Relaxed surfaces of Pd3W (R-3m)

Miller indices refer to the conventional cell with roughly a = 2.8 Å, c = 54.3 Å. A slab's termination, or an adsorbate's site, needn't be the most stable one. Unless it was free, the lattice is the bulk crystal's, which may come from another functional.

A (0001) slab (6 Pd and 2 W atoms), relaxed in r2SCAN:
8
Lattice="2.7891 0 0 -1.3946 2.4154 0 0 0 30.3291" pbc="T T F"
Pd 0 0 7.395
W 0 1.61 9.558
Pd 0 0 11.728
Pd 1.395 0.805 14.025
Pd 0 1.61 16.304
Pd 0 0 18.601
W 1.395 0.805 20.771
Pd 0 0 22.934

A (0001) slab with H added as an adsorbate (1 H, 42 Pd and 14 W atoms), relaxed in r2SCAN with the first 28 atoms held:
57
Lattice="-1.3946 7.2463 0 -6.9728 2.4154 0 0 0 30.3291" pbc="T T F"
Pd 0 0 6.145
Pd -4.184 2.415 6.145
Pd -1.395 2.415 6.145
Pd -5.578 4.831 6.145
Pd -2.789 4.831 6.145
Pd -6.973 7.246 6.145
Pd -4.184 7.246 6.145
W -2.789 1.61 8.308
W -6.973 4.026 8.308
W -4.184 4.026 8.308
W -1.395 4.026 8.308
W -5.578 6.441 8.308
W -2.789 6.441 8.308
W -6.973 8.857 8.308
Pd 0 0 10.478
Pd -4.184 2.415 10.478
Pd -1.395 2.415 10.478
Pd -5.578 4.831 10.478
Pd -2.789 4.831 10.478
Pd -6.973 7.246 10.478
Pd -4.184 7.246 10.478
Pd -1.395 0.805 12.775
Pd -5.578 3.221 12.775
Pd -2.789 3.221 12.775
Pd -6.973 5.636 12.775
Pd -4.184 5.636 12.775
Pd -1.395 5.636 12.775
Pd -5.578 8.051 12.775
Pd -2.789 1.609 15.052
Pd -6.974 4.026 15.052
Pd -4.184 4.026 15.051
Pd -1.394 4.024 15.05
Pd -5.577 6.442 15.05
Pd -2.788 6.442 15.052
Pd -6.975 8.857 15.05
Pd -4.191 2.418 17.34
Pd -5.572 4.835 17.34
Pd -2.788 4.823 17.34
Pd -6.973 7.246 17.342
Pd -0.005 0.002 17.354
Pd -1.394 2.41 17.354
Pd -4.179 7.25 17.354
W -1.395 0.805 19.543
W -5.573 3.217 19.507
W -2.788 3.226 19.507
W -6.974 5.641 19.505
W -4.189 5.634 19.507
W -1.389 5.635 19.505
W -5.582 8.048 19.505
Pd -0.008 0.008 21.721
Pd -4.195 2.415 21.665
Pd -1.398 2.404 21.721
Pd -5.573 4.841 21.665
Pd -2.783 4.821 21.665
Pd -6.973 7.246 21.664
Pd -4.172 7.249 21.721
H -1.395 0.805 22.675

A (0001) slab with H added as an adsorbate (1 H, 42 Pd and 14 W atoms), relaxed in r2SCAN with the first 28 atoms held:
57
Lattice="-1.3946 7.2463 0 -6.9728 2.4154 0 0 0 30.3291" pbc="T T F"
Pd 0 0 6.145
Pd -4.184 2.415 6.145
Pd -1.395 2.415 6.145
Pd -5.578 4.831 6.145
Pd -2.789 4.831 6.145
Pd -6.973 7.246 6.145
Pd -4.184 7.246 6.145
W -2.789 1.61 8.308
W -6.973 4.026 8.308
W -4.184 4.026 8.308
W -1.395 4.026 8.308
W -5.578 6.441 8.308
W -2.789 6.441 8.308
W -6.973 8.857 8.308
Pd 0 0 10.478
Pd -4.184 2.415 10.478
Pd -1.395 2.415 10.478
Pd -5.578 4.831 10.478
Pd -2.789 4.831 10.478
Pd -6.973 7.246 10.478
Pd -4.184 7.246 10.478
Pd -1.395 0.805 12.775
Pd -5.578 3.221 12.775
Pd -2.789 3.221 12.775
Pd -6.973 5.636 12.775
Pd -4.184 5.636 12.775
Pd -1.395 5.636 12.775
Pd -5.578 8.051 12.775
Pd -2.789 1.61 15.054
Pd -6.975 4.023 15.052
Pd -4.18 4.025 15.052
Pd -1.394 4.024 15.054
Pd -5.579 6.444 15.052
Pd -2.791 6.441 15.054
Pd -6.971 8.858 15.054
Pd -5.578 4.831 17.334
Pd -2.784 4.822 17.349
Pd -1.405 7.246 17.349
Pd -6.968 7.255 17.349
Pd -4.184 2.417 17.357
Pd -1.393 2.415 17.357
Pd -4.185 7.245 17.357
W -1.39 0.798 19.529
W -5.58 3.225 19.501
W -2.786 3.228 19.529
W -6.968 5.635 19.501
W -4.187 5.633 19.501
W -1.395 5.636 19.527
W -5.587 8.051 19.529
Pd -6.96 2.412 21.676
Pd -4.172 2.412 21.713
Pd -1.403 2.407 21.713
Pd -5.578 4.831 21.665
Pd -2.792 4.844 21.676
Pd -6.982 7.237 21.676
Pd -4.186 7.258 21.713
H -2.789 1.61 22.688

A (0001) slab with H added as an adsorbate (1 H, 42 Pd and 14 W atoms), relaxed in r2SCAN with the first 28 atoms held:
57
Lattice="-1.3946 7.2463 0 -6.9728 2.4154 0 0 0 30.3291" pbc="T T F"
Pd 0 0 6.145
Pd -4.184 2.415 6.145
Pd -1.395 2.415 6.145
Pd -5.578 4.831 6.145
Pd -2.789 4.831 6.145
Pd -6.973 7.246 6.145
Pd -4.184 7.246 6.145
W -2.789 1.61 8.308
W -6.973 4.026 8.308
W -4.184 4.026 8.308
W -1.395 4.026 8.308
W -5.578 6.441 8.308
W -2.789 6.441 8.308
W -6.973 8.857 8.308
Pd 0 0 10.478
Pd -4.184 2.415 10.478
Pd -1.395 2.415 10.478
Pd -5.578 4.831 10.478
Pd -2.789 4.831 10.478
Pd -6.973 7.246 10.478
Pd -4.184 7.246 10.478
Pd -1.395 0.805 12.775
Pd -5.578 3.221 12.775
Pd -2.789 3.221 12.775
Pd -6.973 5.636 12.775
Pd -4.184 5.636 12.775
Pd -1.395 5.636 12.775
Pd -5.578 8.051 12.775
Pd -2.788 1.609 15.054
Pd -6.973 4.027 15.05
Pd -4.185 4.025 15.054
Pd -1.394 4.027 15.054
Pd -5.578 6.441 15.051
Pd -2.79 6.44 15.05
Pd -6.971 8.857 15.05
Pd 0 0 17.337
Pd -4.181 2.417 17.348
Pd -1.398 2.417 17.348
Pd -5.575 4.834 17.345
Pd -2.789 4.828 17.348
Pd -6.972 7.242 17.345
Pd -4.188 7.248 17.345
W -1.399 0.804 19.494
W -5.577 3.225 19.494
W -2.789 3.221 19.531
W -6.967 5.632 19.525
W -4.183 5.643 19.525
W -1.392 5.633 19.494
W -5.585 8.049 19.525
Pd 0 0 21.676
Pd -4.192 2.42 21.679
Pd -1.394 2.406 21.679
Pd -5.575 4.829 21.685
Pd -2.781 4.836 21.679
Pd -6.976 7.244 21.685
Pd -4.184 7.25 21.685
H 0 0 23.282

A (0001) slab with OH added as an adsorbate (1 H, 1 O, 42 Pd and 14 W atoms), relaxed in r2SCAN with the first 28 atoms held:
58
Lattice="-1.3946 7.2463 0 -6.9728 2.4154 0 0 0 30.3291" pbc="T T F"
Pd 0 0 6.145
Pd -4.184 2.415 6.145
Pd -1.395 2.415 6.145
Pd -5.578 4.831 6.145
Pd -2.789 4.831 6.145
Pd -6.973 7.246 6.145
Pd -4.184 7.246 6.145
W -2.789 1.61 8.308
W -6.973 4.026 8.308
W -4.184 4.026 8.308
W -1.395 4.026 8.308
W -5.578 6.441 8.308
W -2.789 6.441 8.308
W -6.973 8.857 8.308
Pd 0 0 10.478
Pd -4.184 2.415 10.478
Pd -1.395 2.415 10.478
Pd -5.578 4.831 10.478
Pd -2.789 4.831 10.478
Pd -6.973 7.246 10.478
Pd -4.184 7.246 10.478
Pd -1.395 0.805 12.775
Pd -5.578 3.221 12.775
Pd -2.789 3.221 12.775
Pd -6.973 5.636 12.775
Pd -4.184 5.636 12.775
Pd -1.395 5.636 12.775
Pd -5.578 8.051 12.775
Pd -2.789 1.611 15.05
Pd -6.972 4.026 15.053
Pd -4.184 4.028 15.053
Pd -1.396 4.026 15.051
Pd -5.579 6.441 15.053
Pd -2.788 6.443 15.051
Pd -6.972 8.856 15.051
Pd -6.968 2.417 17.343
Pd -4.183 2.414 17.34
Pd -1.397 2.417 17.34
Pd -2.793 4.835 17.343
Pd -6.974 7.242 17.343
Pd -4.182 7.249 17.34
Pd -5.578 4.832 17.35
W -1.385 0.798 19.498
W -5.566 3.219 19.535
W -2.787 3.233 19.499
W -6.981 5.627 19.535
W -4.188 5.649 19.535
W -1.394 5.637 19.514
W -5.589 8.048 19.499
Pd 0.001 -0.001 21.671
Pd -4.177 2.413 21.664
Pd -1.4 2.412 21.664
Pd -5.578 4.831 21.687
Pd -2.788 4.832 21.671
Pd -6.973 7.247 21.671
Pd -4.184 7.252 21.664
O -2.788 1.611 23.287
H -2.785 1.612 24.249

A (0001) slab with OH added as an adsorbate (1 H, 1 O, 42 Pd and 14 W atoms), relaxed in r2SCAN with the first 28 atoms held:
58
Lattice="-1.3946 7.2463 0 -6.9728 2.4154 0 0 0 30.3291" pbc="T T F"
Pd 0 0 6.145
Pd -4.184 2.415 6.145
Pd -1.395 2.415 6.145
Pd -5.578 4.831 6.145
Pd -2.789 4.831 6.145
Pd -6.973 7.246 6.145
Pd -4.184 7.246 6.145
W -2.789 1.61 8.308
W -6.973 4.026 8.308
W -4.184 4.026 8.308
W -1.395 4.026 8.308
W -5.578 6.441 8.308
W -2.789 6.441 8.308
W -6.973 8.857 8.308
Pd 0 0 10.478
Pd -4.184 2.415 10.478
Pd -1.395 2.415 10.478
Pd -5.578 4.831 10.478
Pd -2.789 4.831 10.478
Pd -6.973 7.246 10.478
Pd -4.184 7.246 10.478
Pd -1.395 0.805 12.775
Pd -5.578 3.221 12.775
Pd -2.789 3.221 12.775
Pd -6.973 5.636 12.775
Pd -4.184 5.636 12.775
Pd -1.395 5.636 12.775
Pd -5.578 8.051 12.775
Pd -2.79 1.61 15.051
Pd -6.973 4.026 15.051
Pd -4.184 4.026 15.058
Pd -1.395 4.028 15.053
Pd -5.581 6.44 15.053
Pd -2.789 6.441 15.051
Pd -6.971 8.856 15.053
Pd -6.97 2.415 17.337
Pd -1.397 2.42 17.338
Pd -6.974 7.247 17.349
Pd -4.187 7.243 17.338
Pd -4.179 2.414 17.351
Pd -5.583 4.826 17.351
Pd -2.792 4.836 17.351
W -1.395 0.805 19.474
W -5.573 3.204 19.529
W -2.779 3.235 19.529
W -6.992 5.636 19.525
W -4.202 5.637 19.53
W -1.387 5.653 19.525
W -5.569 8.036 19.525
Pd -0.012 0.009 21.676
Pd -4.181 2.415 21.673
Pd -1.397 2.4 21.673
Pd -5.583 4.828 21.673
Pd -2.792 4.835 21.673
Pd -6.975 7.247 21.683
Pd -4.17 7.252 21.672
O -1.403 0.811 23.306
H -1.409 0.817 24.268
